Relaxed point defects in Sb2SiTe4 (R-3m)

Each is one defect in a periodic cell, named by the atoms that it adds and removes. Nearby atoms may have rearranged, and its site needn't be the most stable one. Unless it was free, the lattice is the bulk crystal's, which may come from another functional.

One interstitial Si atom (Sb14Si8Te28, charge -4), loosely relaxed in r2SCAN+rVV10:
50
Lattice="-10.5496 3.6545 0 -2.1099 10.9634 0 0 -4.8726 -13.7574" pbc="T T T"
Si -1.98 -1.127 -13.74
Si -4.12 2.334 -13.724
Te -6.22 3.753 -12.363
Te -8.425 0.097 -12.279
Te -8.386 7.364 -12.317
Te -4.242 -0.007 -12.214
Te -1.948 3.566 -12.167
Te -10.474 3.661 -12.17
Te -4.221 7.352 -12.218
Sb -6.402 1.5 -10.331
Sb -4.006 4.865 -10.276
Sb -2.136 1.123 -10.098
Sb -10.64 1.264 -10.066
Sb -8.197 5.005 -9.988
Sb -10.402 8.797 -9.882
Sb -6.758 8.421 -9.571
Si -8.918 7.06 -8.58
Te -4.192 2.501 -8.539
Te -8.444 2.43 -8.361
Te -2.263 -1.377 -8.271
Te -6.386 -0.555 -8.327
Te -5.97 5.648 -8.311
Te -2.049 6.057 -8.247
Te -11.079 5.559 -7.93
Te -8.533 7.354 -5.971
Te -2.178 3.65 -5.46
Te -4.213 -0.006 -5.424
Te -6.366 3.637 -5.405
Te -4.264 7.292 -5.436
Te -10.606 10.95 -5.374
Te -10.52 3.482 -5.336
Sb -10.442 8.475 -3.779
Sb -2.057 1.142 -3.661
Sb -8.335 4.912 -3.654
Sb -4.136 4.888 -3.68
Sb -6.433 8.434 -3.74
Sb -6.296 1.242 -3.599
Sb -2.074 8.514 -3.551
Te -8.399 2.446 -1.663
Te -4.186 2.474 -1.657
Te -6.319 6.12 -1.653
Te -4.211 9.745 -1.659
Te -8.434 9.773 -1.692
Te -2.048 6.025 -1.614
Te -10.558 6.074 -1.619
Si -6.367 11.078 -0.105
Si -0.183 0.085 -0.048
Si -6.268 3.686 -0.039
Si -8.416 7.253 -0.03
Si -10.428 11.049 -0.024

One interstitial Si atom (Sb14Si8Te28, charge +3, atomic moments summing to 0.5 μB), loosely relaxed in r2SCAN+rVV10:
50
Lattice="-10.5496 3.6545 0 -2.1099 10.9634 0 0 -4.8726 -13.7574" pbc="T T T"
Si -6.413 -1.183 -13.699
Si -8.385 2.483 -13.727
Si -4.302 2.484 -13.747
Si -6.318 6.013 -13.72
Si -2.083 5.975 -13.689
Si -10.454 6.169 -13.708
Si -2.148 -1.234 -12.237
Te -8.47 0.007 -12.101
Te -4.391 0.141 -12.077
Te -6.335 3.646 -12.103
Te -2.084 3.621 -12.11
Te -10.397 3.748 -12.075
Te -4.178 7.08 -12.052
Te -8.395 7.343 -12.111
Sb -10.599 8.539 -10.106
Sb -8.461 4.943 -9.95
Sb -10.589 1.202 -9.903
Sb -6.446 1.214 -9.931
Sb -2.147 1.239 -9.877
Sb -4.25 4.797 -9.928
Sb -6.382 8.541 -9.914
Te -2.075 6.069 -8.259
Te -8.455 9.732 -8.251
Te -2.104 -1.226 -8.166
Te -4.225 2.384 -8.188
Te -8.455 2.483 -8.218
Te -10.539 6.138 -8.242
Te -6.287 6.11 -8.223
Te -4.259 -0.035 -5.453
Te -10.563 3.68 -5.486
Te -4.22 7.327 -5.453
Te -10.563 10.954 -5.469
Te -6.315 3.653 -5.438
Te -2.124 3.651 -5.439
Te -8.43 7.31 -5.426
Sb -8.336 4.857 -3.756
Sb -2.079 8.602 -3.784
Sb -6.345 1.15 -3.749
Sb -2.12 1.183 -3.744
Sb -4.187 4.909 -3.717
Sb -10.488 8.512 -3.712
Sb -6.278 8.517 -3.634
Te -8.427 2.436 -1.609
Te -4.221 2.44 -1.637
Te -10.561 6.086 -1.612
Te -6.341 6.106 -1.614
Te -2.098 6.121 -1.617
Te -4.213 9.743 -1.593
Te -8.425 9.755 -1.6
Si -2.104 3.673 -0.808

One interstitial Si atom (Sb14Si8Te28, charge -3, atomic moments summing to 0.5 μB), loosely relaxed in r2SCAN+rVV10:
50
Lattice="-10.5496 3.6545 0 -2.1099 10.9634 0 0 -4.8726 -13.7574" pbc="T T T"
Si -4.149 2.352 -13.718
Te -8.427 0.103 -12.29
Te -6.211 3.721 -12.346
Te -8.379 7.351 -12.307
Te -4.259 -0.028 -12.207
Te -1.963 3.585 -12.154
Te -10.473 3.681 -12.156
Te -4.213 7.353 -12.203
Sb -6.38 1.456 -10.266
Sb -2.159 1.124 -10.171
Sb -4.012 4.863 -10.225
Sb -10.598 1.26 -10.131
Sb -8.214 5.001 -10.055
Sb -10.404 8.763 -9.954
Sb -6.676 8.38 -9.583
Te -4.217 2.488 -8.509
Si -9.159 6.912 -8.539
Te -8.445 2.499 -8.391
Te -2.246 -1.357 -8.338
Te -6.398 -0.645 -8.276
Te -5.995 5.769 -8.281
Te -2.021 6.041 -8.279
Te -11.183 5.522 -7.864
Te -8.512 7.358 -5.891
Te -4.194 0.006 -5.439
Te -6.331 3.652 -5.429
Te -2.184 3.686 -5.436
Te -4.231 7.305 -5.439
Te -10.598 10.996 -5.401
Te -10.518 3.466 -5.309
Sb -10.448 8.514 -3.79
Sb -8.344 4.895 -3.688
Sb -4.129 4.908 -3.666
Sb -6.385 8.465 -3.749
Sb -6.28 1.245 -3.627
Sb -2.053 1.156 -3.648
Sb -2.057 8.508 -3.53
Te -8.394 2.457 -1.667
Te -4.185 2.477 -1.652
Te -8.417 9.779 -1.696
Te -4.206 9.753 -1.654
Te -2.029 6.028 -1.599
Te -10.55 6.099 -1.628
Te -6.335 6.118 -1.645
Si -6.281 3.689 -0.056
Si -6.347 11.049 -0.102
Si -0.14 0.114 -0.043
Si -2 3.727 -0.002
Si -8.388 7.262 -0.048
Si -10.412 11.035 -0.007

One interstitial Te atom (Sb14Si7Te29, charge +2), loosely relaxed in r2SCAN+rVV10:
50
Lattice="-10.5496 3.6545 0 -2.1099 10.9634 0 0 -4.8726 -13.7574" pbc="T T T"
Si -10.51 -1.194 -13.747
Te -10.57 3.73 -12.26
Te -8.402 -0.015 -12.15
Te -4.198 0.005 -12.174
Te -6.326 3.609 -12.18
Te -2.083 3.727 -12.167
Te -8.386 7.25 -12.193
Te -4.153 7.331 -12.22
Sb -10.548 1.395 -10.267
Sb -10.398 8.502 -10.3
Sb -2.151 1.345 -10.159
Sb -8.431 4.794 -10.197
Sb -4.379 4.93 -10.183
Sb -6.29 8.564 -10.171
Sb -6.289 1.234 -10.055
Te -2.075 -1.112 -8.442
Te -8.395 2.417 -8.355
Te -10.448 5.924 -8.437
Te -6.451 6.061 -8.426
Te -8.264 9.752 -8.42
Te -4.157 2.522 -8.347
Te -2.983 6.787 -8.216
Te -11.564 8.707 -7.643
Te -10.631 3.634 -5.466
Te -4.253 -0.04 -5.429
Te -6.331 3.674 -5.404
Te -8.501 7.307 -5.428
Te -10.513 11.033 -5.398
Te -2.304 3.611 -5.237
Te -4.327 7.24 -5.229
Sb -6.318 1.283 -3.676
Sb -8.494 4.879 -3.75
Sb -2.077 8.543 -3.671
Sb -2.152 1.12 -3.63
Sb -10.562 8.523 -3.625
Sb -6.376 8.557 -3.623
Sb -4.307 4.879 -3.456
Te -4.206 2.361 -1.556
Te -8.407 2.469 -1.617
Te -10.566 6.101 -1.625
Te -6.438 6.115 -1.562
Te -2.129 6.14 -1.594
Te -8.479 9.723 -1.554
Te -4.213 9.698 -1.579
Si -8.549 7.389 -0.054
Si -6.251 10.937 -0.054
Si -10.563 11.072 -0.06
Si -6.307 3.64 -0.014
Si -2.136 3.692 -0.034
Si -4.266 7.29 -0.039

One interstitial Te atom (Sb14Si7Te29, charge +4), loosely relaxed in r2SCAN+rVV10:
50
Lattice="-10.5496 3.6545 0 -2.1099 10.9634 0 0 -4.8726 -13.7574" pbc="T T T"
Si -6.464 -1.088 -13.733
Si -8.368 2.569 -13.689
Si -6.271 5.989 -13.718
Si -12.619 9.572 -13.738
Si -10.364 6.177 -13.649
Te -2.456 -1.364 -12.205
Te -4.647 0.37 -12.167
Te -8.494 0.02 -12.117
Te -2.034 3.584 -12.129
Te -6.297 3.665 -12.131
Te -4.098 6.772 -12.052
Te -8.318 7.4 -12.098
Te -10.229 3.844 -12.031
Sb -10.609 8.541 -10.158
Sb -8.448 4.984 -10.026
Sb -10.552 1.231 -9.882
Sb -2.126 1.232 -9.853
Sb -6.49 1.179 -9.835
Sb -4.245 4.744 -9.807
Sb -6.404 8.449 -9.696
Te -10.542 6.144 -8.274
Te -2.06 6.076 -8.264
Te -8.49 2.531 -8.181
Te -8.498 9.708 -8.162
Te -2.081 -1.233 -8.115
Te -4.211 2.287 -8.121
Te -6.249 6.047 -8.08
Te -4.239 -0.035 -5.486
Te -10.557 3.674 -5.498
Te -4.195 7.345 -5.474
Te -10.573 10.96 -5.481
Te -6.305 3.648 -5.441
Te -2.1 3.672 -5.443
Te -8.433 7.308 -5.43
Sb -6.35 1.153 -3.794
Sb -2.129 1.204 -3.769
Sb -8.348 4.833 -3.767
Sb -2.073 8.614 -3.786
Sb -4.185 4.936 -3.732
Sb -10.471 8.524 -3.7
Sb -6.278 8.531 -3.693
Te -8.405 2.408 -1.667
Te -4.252 2.448 -1.692
Te -6.345 6.119 -1.661
Te -10.57 6.091 -1.581
Te -2.08 6.136 -1.604
Te -8.409 9.746 -1.617
Te -4.197 9.788 -1.644
Si -2.144 3.672 -0.956
Si -4.313 7.412 -0.08

One interstitial Te atom (Sb14Si7Te29, charge -2), loosely relaxed in r2SCAN+rVV10:
50
Lattice="-10.5496 3.6545 0 -2.1099 10.9634 0 0 -4.8726 -13.7574" pbc="T T T"
Si -10.482 6.131 -13.745
Te -8.461 0.075 -12.257
Te -4.282 0.076 -12.321
Te -6.291 3.838 -12.331
Te -8.401 7.364 -12.327
Te -10.493 3.645 -12.203
Te -1.965 3.57 -12.161
Te -4.241 7.358 -12.219
Sb -6.361 1.539 -10.394
Sb -4.009 4.888 -10.273
Sb -2.148 1.109 -10.078
Sb -10.598 1.222 -10.086
Sb -10.385 8.784 -10.066
Sb -8.331 4.928 -9.987
Sb -6.482 8.722 -9.918
Te -6.3 -0.553 -8.479
Te -4.124 2.531 -8.527
Te -8.402 2.314 -8.42
Te -8.429 7.312 -8.446
Te -5.962 5.425 -8.256
Te -2.002 6.056 -8.335
Te -2.234 -1.403 -8.229
Te -10.843 5.385 -8.114
Te -4.281 0.025 -5.454
Te -2.135 3.642 -5.472
Te -4.287 7.264 -5.457
Te -10.581 3.477 -5.383
Te -6.421 3.609 -5.388
Te -10.597 10.93 -5.414
Te -8.514 7.253 -5.179
Sb -2.106 1.169 -3.732
Sb -4.208 4.871 -3.702
Sb -6.354 1.228 -3.648
Sb -8.415 4.792 -3.553
Sb -10.592 8.543 -3.588
Sb -6.312 8.521 -3.593
Sb -2.113 8.49 -3.59
Te -4.214 2.464 -1.674
Te -6.324 6.128 -1.679
Te -8.439 9.75 -1.662
Te -4.194 9.786 -1.655
Te -8.471 2.37 -1.607
Te -2.156 6.043 -1.587
Te -10.598 6.088 -1.616
Si -6.289 3.644 -0.07
Si -4.236 7.288 -0.062
Si -6.37 11.102 -0.08
Si -0.098 0.062 -0.012
Si -2.083 3.722 -0.036
Si -8.512 7.358 -0.022

One interstitial Te atom (Sb14Si7Te29, charge -4), loosely relaxed in r2SCAN+rVV10:
50
Lattice="-10.5496 3.6545 0 -2.1099 10.9634 0 0 -4.8726 -13.7574" pbc="T T T"
Si -8.523 2.401 -13.737
Si -2.14 6.114 -13.69
Te -8.432 7.33 -12.353
Te -4.308 0.123 -12.349
Te -6.276 3.815 -12.301
Te -4.177 7.29 -12.252
Te -8.41 -0.041 -12.2
Te -10.474 3.636 -12.191
Te -1.97 3.602 -12.205
Sb -6.324 8.642 -10.366
Sb -6.383 1.549 -10.27
Sb -3.978 4.919 -10.264
Sb -10.537 1.171 -10.193
Sb -2.151 1.063 -10.117
Sb -8.412 5.106 -9.848
Sb -10.222 8.71 -9.69
Te -8.5 2.452 -8.479
Te -4.09 2.511 -8.507
Te -2.263 -1.383 -8.447
Te -7.845 7.538 -8.351
Te -10.835 5.684 -8.26
Te -2.015 6.097 -8.321
Te -6.486 -0.402 -8.202
Te -5.869 5.206 -8.128
Te -4.258 0.018 -5.462
Te -10.596 3.524 -5.463
Te -2.188 3.657 -5.466
Te -4.289 7.287 -5.488
Te -6.455 3.555 -5.351
Te -10.595 10.897 -5.405
Te -8.589 7.192 -5.221
Sb -2.171 1.155 -3.698
Sb -4.264 4.868 -3.659
Sb -2.193 8.497 -3.688
Sb -6.397 1.185 -3.62
Sb -10.655 8.505 -3.575
Sb -6.344 8.526 -3.589
Sb -8.505 4.791 -3.545
Te -4.218 2.458 -1.698
Te -6.356 6.131 -1.693
Te -4.208 9.76 -1.695
Te -10.602 6.066 -1.6
Te -2.153 6.056 -1.628
Te -8.456 9.696 -1.644
Te -10.569 13.294 -1.633
Si -6.343 3.595 -0.067
Si -2.132 3.742 -0.062
Si -6.423 11.008 -0.125
Si -4.236 7.387 -0.035
Si -10.536 11.01 -0.013

One interstitial Te atom (Sb14Si7Te29, charge +3, atomic moments summing to 0.6 μB), loosely relaxed in r2SCAN+rVV10:
50
Lattice="-10.5496 3.6545 0 -2.1099 10.9634 0 0 -4.8726 -13.7574" pbc="T T T"
Si -6.438 -1.04 -13.707
Si -8.374 2.585 -13.672
Si -6.214 5.985 -13.713
Si -10.345 6.183 -13.633
Te -2.611 -1.55 -12.186
Te -2.012 3.596 -12.151
Te -8.487 0.04 -12.136
Te -4.633 0.43 -12.143
Te -6.3 3.666 -12.128
Te -10.288 3.855 -12.053
Te -4.011 6.686 -12.11
Te -8.306 7.416 -12.102
Sb -10.603 8.547 -10.157
Sb -8.467 4.98 -10.117
Sb -2.141 1.211 -9.911
Sb -10.569 1.264 -9.886
Sb -6.494 1.189 -9.823
Sb -4.25 4.757 -9.777
Sb -6.448 8.449 -9.648
Te -10.559 6.127 -8.33
Te -2.055 6.101 -8.264
Te -8.514 2.558 -8.207
Te -2.087 -1.212 -8.108
Te -4.215 2.291 -8.132
Te -6.255 6.042 -8.071
Te -8.536 9.701 -8.117
Te -4.233 -0.037 -5.488
Te -10.551 3.675 -5.475
Te -4.188 7.35 -5.475
Te -10.567 10.965 -5.494
Te -6.313 3.661 -5.422
Te -2.106 3.675 -5.443
Te -8.444 7.282 -5.411
Sb -6.349 1.15 -3.797
Sb -2.132 1.211 -3.758
Sb -2.066 8.599 -3.784
Sb -8.355 4.823 -3.729
Sb -4.177 4.933 -3.721
Sb -10.466 8.524 -3.689
Sb -6.28 8.54 -3.68
Te -8.352 2.395 -1.673
Te -4.253 2.448 -1.729
Te -6.347 6.132 -1.655
Te -4.168 9.787 -1.667
Te -10.572 6.119 -1.585
Te -2.079 6.126 -1.564
Te -8.383 9.754 -1.629
Si -2.163 3.658 -0.9
Si -4.306 7.414 -0.081
Si -12.546 14.449 -0.021

One interstitial Te atom (Sb14Si7Te29, charge +1, atomic moments summing to 0.6 μB), loosely relaxed in r2SCAN+rVV10:
50
Lattice="-10.5496 3.6545 0 -2.1099 10.9634 0 0 -4.8726 -13.7574" pbc="T T T"
Si -10.515 -1.199 -13.736
Te -10.56 3.733 -12.278
Te -4.199 -0.002 -12.176
Te -6.297 3.621 -12.183
Te -2.074 3.728 -12.175
Te -8.364 7.25 -12.201
Te -4.163 7.318 -12.225
Te -8.408 -0.012 -12.144
Sb -10.558 1.43 -10.258
Sb -10.389 8.504 -10.261
Sb -2.143 1.357 -10.165
Sb -8.415 4.803 -10.199
Sb -4.359 4.966 -10.164
Sb -6.296 8.578 -10.18
Sb -6.285 1.236 -10.056
Te -2.077 -1.07 -8.439
Te -10.425 5.909 -8.437
Te -6.449 6.065 -8.416
Te -8.272 9.751 -8.412
Te -8.398 2.413 -8.347
Te -4.152 2.521 -8.345
Te -2.997 6.865 -8.214
Te -11.675 8.651 -7.707
Te -4.245 -0.031 -5.422
Te -10.624 3.629 -5.441
Te -6.35 3.664 -5.443
Te -8.498 7.311 -5.423
Te -10.538 10.993 -5.41
Te -2.265 3.528 -5.211
Te -4.336 7.26 -5.225
Sb -8.477 4.873 -3.752
Sb -6.335 1.269 -3.701
Sb -2.085 8.54 -3.655
Sb -2.16 1.12 -3.576
Sb -10.572 8.519 -3.621
Sb -6.381 8.561 -3.607
Sb -4.295 4.859 -3.49
Te -4.209 2.367 -1.567
Te -8.409 2.47 -1.614
Te -10.548 6.096 -1.621
Te -6.396 6.104 -1.58
Te -2.133 6.123 -1.607
Te -8.478 9.733 -1.573
Te -4.216 9.671 -1.564
Si -8.524 7.377 -0.069
Si -10.571 11.066 -0.065
Si -6.325 3.674 -0.002
Si -2.129 3.679 -0.049
Si -4.264 7.309 -0.034
Si -6.275 10.954 -0.031

One interstitial Te atom (Sb14Si7Te29, charge -1, atomic moments summing to 0.5 μB), loosely relaxed in r2SCAN+rVV10:
50
Lattice="-10.5496 3.6545 0 -2.1099 10.9634 0 0 -4.8726 -13.7574" pbc="T T T"
Si -4.152 2.356 -13.747
Te -8.437 0.153 -12.309
Te -6.214 3.746 -12.337
Te -8.405 7.343 -12.319
Te -4.273 -0.013 -12.228
Te -1.98 3.591 -12.152
Te -10.484 3.678 -12.173
Te -4.227 7.354 -12.194
Sb -6.356 1.455 -10.273
Sb -2.208 1.132 -10.161
Sb -8.17 4.871 -10.223
Sb -4.037 4.889 -10.194
Sb -10.509 8.876 -10.25
Sb -10.615 1.279 -10.095
Sb -6.576 8.486 -9.887
Te -4.21 2.51 -8.493
Te -9.162 6.974 -8.532
Te -6.328 -0.747 -8.421
Te -8.41 2.469 -8.406
Te -2.263 -1.362 -8.322
Te -6.035 5.776 -8.319
Te -1.994 6.078 -8.332
Te -11.18 5.228 -7.833
Te -4.228 0.019 -5.463
Te -6.349 3.675 -5.455
Te -2.121 3.668 -5.452
Te -4.211 7.295 -5.448
Te -10.579 11.001 -5.429
Te -10.533 3.427 -5.25
Te -8.412 7.315 -5.254
Sb -4.154 4.898 -3.751
Sb -2.058 1.17 -3.665
Sb -6.289 1.255 -3.713
Sb -10.518 8.573 -3.661
Sb -8.353 4.829 -3.565
Sb -6.26 8.543 -3.617
Sb -2.042 8.471 -3.492
Te -6.306 6.142 -1.652
Te -8.414 9.784 -1.688
Te -8.424 2.406 -1.606
Te -4.199 2.482 -1.647
Te -10.563 6.112 -1.636
Te -4.152 9.778 -1.618
Te -2.099 6.012 -1.545
Si -6.283 3.685 -0.073
Si -8.399 7.392 -0.068
Si -6.343 11.113 -0.094
Si -0.059 0.118 -0.032
Si -2.067 3.683 -0.015
Si -10.485 10.969 0

Si in place of one Sb atom (Sb13Si8Te28, charge +1), relaxed in r2SCAN+rVV10:
49
Lattice="-10.5496 3.6545 0 -2.1099 10.9634 0 0 -4.8726 -13.7574" pbc="T T T"
Si -4.222 2.436 -13.753
Si -6.291 -1.182 -13.715
Si -2.106 -1.247 -13.745
Si -8.446 2.474 -13.712
Si -6.326 6.089 -13.725
Si -2.121 6.088 -13.742
Te -4.196 7.303 -12.159
Te -8.428 0.02 -12.142
Te -4.175 0.024 -12.115
Te -2.111 3.622 -12.124
Te -10.594 3.687 -12.12
Te -6.313 3.661 -12.142
Te -8.433 7.314 -12.134
Si -2.131 1.214 -10.166
Sb -6.332 1.209 -10.108
Sb -10.573 1.262 -10.074
Sb -8.481 4.86 -10.082
Sb -4.221 4.883 -10.097
Sb -10.623 8.546 -10.126
Sb -6.386 8.522 -10.081
Te -2.096 -0.951 -8.534
Te -3.98 2.344 -8.542
Te -10.757 5.992 -8.538
Te -8.394 2.436 -8.298
Te -6.336 6.092 -8.301
Te -2.128 6.139 -8.316
Te -8.444 9.718 -8.336
Te -4.22 -0.002 -5.407
Te -6.357 3.6 -5.439
Te -10.551 3.655 -5.39
Te -2.14 3.671 -5.444
Te -8.465 7.292 -5.438
Te -4.237 7.289 -5.389
Te -10.553 10.95 -5.434
Sb -6.328 1.197 -3.657
Sb -2.092 1.259 -3.667
Sb -4.198 4.843 -3.658
Sb -8.417 4.879 -3.677
Sb -10.514 8.513 -3.672
Sb -6.291 8.534 -3.672
Sb -2.062 8.518 -3.614
Te -8.439 2.425 -1.586
Te -4.247 2.418 -1.564
Te -10.556 6.106 -1.604
Te -6.299 6.087 -1.561
Te -2.111 6.097 -1.6
Te -8.485 9.731 -1.562
Te -4.22 9.723 -1.595
Si -10.58 10.966 -0.002

Te in place of one Sb atom (Sb13Si7Te29, charge -1), relaxed in r2SCAN+rVV10:
49
Lattice="-10.5496 3.6545 0 -2.1099 10.9634 0 0 -4.8726 -13.7574" pbc="T T T"
Si -6.353 -1.173 -13.728
Si -10.528 6.165 -13.735
Te -2.093 3.847 -12.286
Te -8.448 0.057 -12.184
Te -10.575 3.679 -12.174
Te -6.341 3.651 -12.156
Te -8.436 7.33 -12.176
Te -4.222 -0.003 -12.116
Te -4.217 7.305 -12.148
Sb -6.37 1.201 -10.106
Te -2.124 1.34 -10.127
Sb -4.275 4.846 -10.093
Sb -8.501 4.856 -10.118
Sb -10.562 8.596 -10.143
Sb -10.667 1.244 -9.99
Sb -6.277 8.492 -9.98
Te -10.576 6.12 -8.377
Te -2.068 6.07 -8.362
Te -4.168 2.395 -8.305
Te -8.457 2.452 -8.332
Te -6.376 5.981 -8.313
Te -8.428 9.733 -8.313
Te -2.146 -1.594 -8.071
Te -4.248 0.019 -5.504
Te -10.579 3.663 -5.484
Te -6.335 3.654 -5.478
Te -8.488 7.314 -5.463
Te -10.566 10.997 -5.474
Te -2.132 3.68 -5.431
Te -4.259 7.235 -5.431
Sb -6.301 1.208 -3.735
Sb -2.092 1.248 -3.705
Sb -8.422 4.862 -3.711
Sb -6.311 8.531 -3.69
Sb -2.07 8.532 -3.697
Sb -4.201 4.905 -3.646
Sb -10.527 8.508 -3.638
Te -10.543 6.163 -1.684
Te -4.216 2.424 -1.59
Te -8.451 2.46 -1.639
Te -6.344 6.118 -1.617
Te -2.131 6.114 -1.62
Te -4.244 9.744 -1.632
Te -8.436 9.782 -1.634
Si -2.131 3.646 -0.016
Si -4.241 7.304 -0.034
Si -8.487 7.375 -0.015
Si -6.31 11.021 -0.028
Si -12.652 14.575 -0.043

Te in place of one Sb atom (Sb13Si7Te29, charge -3), relaxed in r2SCAN+rVV10:
49
Lattice="-10.5496 3.6545 0 -2.1099 10.9634 0 0 -4.8726 -13.7574" pbc="T T T"
Si -6.298 -1.104 -13.727
Si -8.477 2.515 -13.698
Si -10.539 6.166 -13.732
Te -2.083 3.794 -12.251
Te -8.417 0.075 -12.182
Te -10.482 3.629 -12.206
Te -6.302 3.607 -12.159
Te -8.427 7.338 -12.173
Te -4.204 0.004 -12.125
Te -4.211 7.273 -12.143
Sb -8.477 4.858 -10.195
Sb -10.574 8.613 -10.179
Sb -10.651 1.272 -10.06
Te -2.031 1.318 -10.133
Sb -6.274 8.497 -9.979
Sb -6.31 1.232 -9.938
Sb -4.319 4.779 -9.931
Te -10.603 6.069 -8.457
Te -2.08 6.067 -8.355
Te -8.512 2.454 -8.341
Te -6.417 6.014 -8.288
Te -8.44 9.686 -8.264
Te -2.131 -1.568 -8.088
Te -4.44 2.473 -7.994
Te -4.201 0.05 -5.584
Te -6.354 3.676 -5.534
Te -8.443 7.27 -5.459
Te -4.237 7.256 -5.46
Te -10.559 10.979 -5.454
Te -10.549 3.667 -5.441
Te -2.104 3.696 -5.449
Sb -6.276 1.177 -3.771
Sb -2.081 1.274 -3.676
Sb -8.403 4.849 -3.702
Sb -4.217 4.927 -3.656
Sb -6.309 8.539 -3.695
Sb -2.056 8.528 -3.662
Sb -10.533 8.48 -3.597
Te -10.558 6.13 -1.674
Te -8.419 9.768 -1.657
Te -8.422 2.44 -1.637
Te -4.218 2.423 -1.586
Te -6.286 6.112 -1.637
Te -2.112 6.078 -1.622
Te -4.218 9.746 -1.635
Si -2.154 3.592 -0.028
Si -4.243 7.283 -0.044
Si -6.301 11.023 -0.012
Si -12.607 14.555 -0.017

Te in place of one Sb atom (Sb13Si7Te29, charge -2, atomic moments summing to 0.6 μB), relaxed in r2SCAN+rVV10:
49
Lattice="-10.5496 3.6545 0 -2.1099 10.9634 0 0 -4.8726 -13.7574" pbc="T T T"
Si -6.302 -1.126 -13.721
Si -8.478 2.514 -13.715
Si -10.542 6.173 -13.734
Te -2.089 3.815 -12.258
Te -8.423 0.069 -12.182
Te -10.501 3.639 -12.205
Te -6.32 3.624 -12.153
Te -8.429 7.331 -12.173
Te -4.206 0.001 -12.115
Te -4.214 7.276 -12.138
Sb -8.488 4.853 -10.155
Sb -10.568 8.613 -10.176
Te -2.046 1.341 -10.129
Sb -6.328 1.223 -9.975
Sb -10.651 1.258 -10.039
Sb -4.305 4.792 -9.96
Sb -6.273 8.496 -9.986
Te -10.589 6.1 -8.418
Te -2.072 6.066 -8.361
Te -8.494 2.455 -8.327
Te -6.404 6.011 -8.284
Te -8.435 9.701 -8.286
Te -2.128 -1.553 -8.104
Te -4.358 2.433 -8.077
Te -4.228 0.01 -5.529
Te -10.558 3.667 -5.455
Te -6.333 3.667 -5.52
Te -8.462 7.283 -5.455
Te -4.239 7.255 -5.452
Te -10.559 10.984 -5.458
Te -2.108 3.68 -5.435
Sb -6.286 1.186 -3.759
Sb -2.078 1.26 -3.678
Sb -8.403 4.851 -3.715
Sb -4.206 4.915 -3.659
Sb -6.299 8.532 -3.689
Sb -2.056 8.528 -3.671
Sb -10.529 8.486 -3.606
Te -10.548 6.138 -1.681
Te -8.436 2.448 -1.635
Te -4.212 2.421 -1.59
Te -6.296 6.102 -1.629
Te -2.115 6.092 -1.623
Te -4.224 9.738 -1.624
Te -8.428 9.775 -1.65
Si -2.152 3.6 -0.022
Si -4.241 7.279 -0.038
Si -6.304 11.011 -0.013
Si -12.611 14.566 -0.028
